Relaxed point defects in Cu2ZnSiTe4 (I-42m)

Each is one defect in a periodic cell, named by the atoms that it adds and removes. Nearby atoms may have rearranged, and its site needn't be the most stable one. Unless it was free, the lattice is the bulk crystal's, which may come from another functional.

One interstitial O atom (Cu12OSi6Te24Zn6), loosely relaxed in r2SCAN+rVV10:
49
Lattice="2.9735 -8.9206 -5.9212 2.9735 8.9206 -5.9212 8.9206 -2.9735 5.9212" pbc="T T T"
Cu 6.087 -2.839 -8.86
Te 7.431 -4.477 -7.473
Te 4.489 -1.451 -7.472
Te 10.512 -1.463 -7.484
Te 7.418 1.42 -7.454
Te 4.56 4.523 -7.528
Si 5.898 -5.887 -5.975
Zn 3.034 2.973 -6.005
Zn 8.974 -2.979 -5.93
Si 5.946 -0.021 -5.945
Si 11.889 0.01 -5.884
Zn 8.901 2.967 -5.869
Te 4.547 7.5 -4.457
Te 7.333 -7.325 -4.439
Te 4.519 -4.45 -4.385
Te 7.385 -1.475 -4.43
Te 13.355 -1.433 -4.387
Te 4.469 1.407 -4.446
Te 7.34 4.537 -4.399
Te 10.423 -4.465 -4.334
Te 10.471 1.469 -4.342
Cu 5.863 2.995 -3.068
Cu 6.015 -8.914 -2.961
Cu 3.033 -5.956 -2.984
Cu 8.843 -5.888 -2.956
Cu 11.904 -2.937 -2.951
Cu 8.943 -0.062 -3.033
Cu 5.909 -2.885 -2.904
Cu 2.949 0.031 -2.919
Cu 8.966 5.763 -2.862
Cu 11.836 3.063 -2.848
Te 7.438 1.537 -1.77
Te 1.422 1.655 -1.667
Te 10.296 -7.437 -1.494
Te 7.405 -4.415 -1.515
Te 10.339 -1.54 -1.517
Te 4.464 -1.391 -1.444
Te 10.244 4.247 -1.302
Si 2.988 -2.909 -0.05
Zn 11.876 -5.946 0.02
Si 8.928 -3.049 0.01
Zn 6.255 0.195 0.174
Si 8.471 2.387 0.427
O 7.683 1.221 1.289
Te 10.663 1.594 1.514
Te 10.374 -4.446 1.574
Te 7.482 -1.763 1.585
Cu 8.826 0.184 2.707
Zn 8.841 -2.972 5.771

One interstitial O atom (Cu12OSi6Te24Zn6, charge -1, atomic moments summing to 0.8 μB), loosely relaxed in r2SCAN+rVV10:
49
Lattice="2.9735 -8.9206 -5.9212 2.9735 8.9206 -5.9212 8.9206 -2.9735 5.9212" pbc="T T T"
Cu 6.083 -2.848 -8.859
Te 7.422 -4.485 -7.464
Te 4.503 -1.438 -7.473
Te 10.501 -1.439 -7.485
Te 7.404 1.429 -7.45
Te 4.56 4.523 -7.514
Si 5.905 -5.898 -5.957
Zn 3.04 2.961 -6.003
Zn 8.985 -2.987 -5.944
Si 5.954 -0.02 -5.932
Si 11.893 0.017 -5.896
Zn 8.897 2.973 -5.871
Te 4.541 7.502 -4.451
Te 7.348 -7.321 -4.425
Te 4.519 -4.451 -4.38
Te 7.398 -1.484 -4.435
Te 13.35 -1.431 -4.396
Te 4.465 1.396 -4.439
Te 10.477 1.467 -4.357
Te 7.339 4.541 -4.398
Te 10.436 -4.467 -4.346
Cu 5.853 3 -3.074
Cu 6.002 -8.897 -2.96
Cu 3.018 -5.954 -2.989
Cu 11.906 -2.938 -2.952
Cu 8.94 -0.051 -3.034
Cu 8.852 -5.868 -2.949
Cu 5.905 -2.881 -2.903
Cu 2.934 0.025 -2.905
Cu 11.84 3.042 -2.854
Cu 8.94 5.772 -2.847
Te 7.434 1.543 -1.778
Te 1.424 1.645 -1.628
Te 10.308 -7.434 -1.507
Te 7.41 -4.403 -1.508
Te 10.338 -1.537 -1.526
Te 4.458 -1.397 -1.437
Te 10.233 4.242 -1.333
Zn 11.884 -5.944 0.011
Si 8.937 -3.043 0.02
Si 2.983 -2.91 -0.037
Zn 6.261 0.195 0.173
Si 8.495 2.393 0.405
O 7.695 1.232 1.266
Te 10.666 1.573 1.522
Te 10.379 -4.454 1.572
Te 7.479 -1.765 1.59
Cu 8.825 0.176 2.691
Zn 8.824 -3 5.776

One interstitial O atom (Cu32OSi16Te64Zn16, charge -2), loosely relaxed in r2SCAN+rVV10:
129
Lattice="0 -11.8941 -11.8424 -11.8941 0 -11.8424 11.8941 0 -11.8424" pbc="T T T"
Te 1.458 -10.463 -31.153
Te -1.437 -10.455 -28.09
Te 4.515 -10.457 -28.091
Te 1.45 -7.39 -28.091
Cu -2.906 -6.034 -26.761
Cu 0.008 -8.924 -26.665
Cu -5.968 -8.886 -26.581
Te -4.4 -10.382 -25.23
Te 1.544 -10.367 -25.246
Te 7.504 -10.372 -25.246
Te -1.522 -7.506 -25.223
Te 4.42 -7.494 -25.224
Te 1.543 -4.417 -25.246
Zn 0.009 -11.889 -23.7
Si -2.946 -8.971 -23.676
Si 2.972 -8.932 -23.687
Si 8.921 -8.937 -23.686
Zn 5.948 -5.955 -23.683
Zn 0.002 -5.94 -23.696
Si 2.969 -2.987 -23.691
Zn -5.693 -5.722 -23.579
Si -3.543 -3.543 -23.303
O -4.551 -4.509 -22.495
Te -7.476 -10.367 -22.157
Te 4.41 -10.373 -22.162
Te 10.396 -10.358 -22.179
Te 1.53 -7.491 -22.166
Te 7.481 -7.485 -22.151
Te 4.42 -4.423 -22.15
Te 1.545 -1.517 -22.181
Te -1.493 -10.397 -22.147
Te -4.342 -7.586 -22.125
Te -1.43 -4.455 -22.113
Cu 8.962 -11.851 -20.725
Cu -5.922 -8.97 -20.723
Cu -11.876 -8.932 -20.74
Cu 0.02 -8.938 -20.714
Cu 5.942 -8.93 -20.734
Cu -8.924 -5.972 -20.727
Cu -2.885 -6.007 -20.721
Cu 2.977 -5.965 -20.735
Cu 8.924 -5.952 -20.723
Cu 0.044 -2.951 -20.729
Te -4.501 -4.53 -19.354
Te -4.478 -10.47 -19.291
Te 1.457 -10.461 -19.275
Te 7.382 -10.461 -19.306
Te -7.353 -7.397 -19.322
Te 4.496 -7.412 -19.298
Te 10.47 -7.398 -19.315
Te 1.444 -4.527 -19.306
Te 7.401 -4.51 -19.285
Te -1.439 -1.452 -19.316
Te 4.512 -1.451 -19.306
Te -1.416 -7.441 -19.248
Si 5.929 -11.883 -17.751
Zn -8.897 -8.907 -17.782
Zn 8.917 -8.928 -17.798
Si 5.94 -5.959 -17.774
Si -5.912 -5.94 -17.783
Zn -3.003 -3.009 -17.802
Zn 2.961 -2.988 -17.786
Si -0.002 -0.007 -17.785
Zn -2.932 -8.971 -17.716
Zn 2.973 -8.928 -17.72
Si 0.021 -5.975 -17.747
Zn -8.933 -2.961 -17.729
Zn 8.925 -2.978 -17.714
Te 7.372 -7.436 -16.263
Te -1.44 -4.513 -16.25
Te 4.459 -4.537 -16.258
Te -1.437 -10.508 -16.179
Te 4.516 -10.444 -16.181
Te -4.497 -7.402 -16.233
Te 1.455 -7.393 -16.178
Te -7.373 -4.524 -16.238
Te 10.509 -4.505 -16.22
Te -4.503 -1.448 -16.248
Te 1.442 -1.443 -16.244
Te 7.398 -1.412 -16.21
Cu 5.868 -2.939 -14.903
Cu -5.938 -8.932 -14.809
Cu 0.004 -8.948 -14.785
Cu -8.908 -5.959 -14.813
Cu -2.957 -5.962 -14.814
Cu -5.934 -2.986 -14.815
Cu 0 -2.982 -14.825
Cu -8.92 -0.017 -14.793
Cu -2.967 -0.01 -14.824
Cu 2.988 -0.011 -14.819
Cu 3.009 -5.985 -14.734
Cu 11.827 -2.911 -14.705
Cu 8.997 -0.1 -14.7
Te 7.477 -4.445 -13.696
Te 1.529 -10.394 -13.362
Te -1.526 -7.488 -13.37
Te -4.4 -4.428 -13.383
Te 1.517 -4.417 -13.386
Te -7.462 -1.551 -13.375
Te -1.524 -1.538 -13.392
Te 4.404 -1.543 -13.373
Te 4.49 -7.418 -13.253
Te 10.221 -1.7 -13.199
Zn 11.789 -0.113 -11.956
Si 2.993 -8.928 -11.878
Zn 5.959 0 -11.854
Zn 0.017 -5.964 -11.833
Si -2.961 -2.98 -11.847
Si 2.925 -2.959 -11.832
Zn -5.943 -0.001 -11.843
Te 1.554 -7.502 -10.318
Te -1.52 -4.418 -10.302
Te 4.311 -4.363 -10.292
Te -4.402 -1.538 -10.31
Te 1.503 -1.501 -10.305
Te 7.457 -1.421 -10.273
Cu -5.935 -2.984 -8.883
Cu 0.01 -2.974 -8.87
Cu 5.924 -2.928 -8.906
Cu -8.907 -0.013 -8.9
Cu -2.947 -0.023 -8.876
Cu 2.979 -0.006 -8.867
Te 1.465 -4.512 -7.46
Te -1.429 -1.453 -7.426
Te 4.492 -1.446 -7.418
Si 0.01 -5.937 -5.938
Si -5.927 -0.011 -5.928
Si 0.016 -0.009 -5.891
Te 1.422 -1.464 -4.348
